Relaxed structures: Fm-3m LiCl(100) on Fm-3m YN(100)

1 cell of LiCl(100) on 1 of YN(100), with [01-1] along [011]; the film is strained by −3.9% and −3.9% in the plane and +2.9% along its normal. The learned potential PET-MAD placed the film on the substrate, for up to three pairs of terminations. DFT then relaxed up to 6 Å on each side of the interface, with the rest of the substrate held and the rest of the film rigid, and the same atoms of each slab alone.

The interface (8 Cl, 8 Li, 10 N and 10 Y atoms), relaxed in r2SCAN+rVV10:
36
Lattice="3.4554 0 0 0 3.4554 0 0 0 56" pbc="T T F"
Y 1.728 1.726 6.53
N 3.451 3.452 6.567
Y 0.003 0 8.911
N 1.723 1.727 8.894
N 0 0 11.364
Y 1.728 1.728 11.364
Y 0 0 13.808
N 1.728 1.728 13.808
N 0 0 16.251
Y 1.728 1.728 16.251
Y 0 0 18.694
N 1.728 1.728 18.694
N 0 0 21.138
Y 1.728 1.728 21.138
Y 0 0 23.581
N 1.728 1.728 23.581
N 3.454 0 26.033
Y 1.729 1.727 26.028
Y 0.001 0 28.422
N 1.725 1.727 28.424
Li 1.726 1.728 30.698
Cl 3.453 3.454 31.177
Cl 1.724 1.726 33.813
Li 3.452 3.454 33.896
Li 1.724 1.725 36.439
Cl 3.451 3.453 36.439
Cl 1.724 1.725 39.056
Li 3.451 3.453 39.056
Li 1.724 1.725 41.672
Cl 3.451 3.453 41.672
Cl 1.724 1.725 44.288
Li 3.451 3.453 44.288
Li 1.727 1.727 46.941
Cl 3.452 3.451 46.871
Li 3.453 3.453 49.33
Cl 1.725 1.722 49.527

The strained slab of Fm-3m LiCl(100) alone (8 Cl and 8 Li atoms), relaxed in r2SCAN+rVV10:
16
Lattice="3.4554 0 0 0 3.4554 0 0 0 32" pbc="T T F"
Cl 0 3.446 6.827
Li 1.727 1.719 7.032
Li 3.452 3.451 9.405
Cl 1.727 1.721 9.495
Li 1.724 1.723 12.086
Cl 3.451 3.451 12.086
Cl 1.724 1.723 14.702
Li 3.451 3.451 14.702
Li 1.724 1.723 17.318
Cl 3.451 3.451 17.318
Cl 1.724 1.723 19.934
Li 3.451 3.451 19.934
Cl 3.452 3.449 22.518
Li 1.727 1.725 22.587
Li 3.453 3.451 24.976
Cl 1.725 1.72 25.173
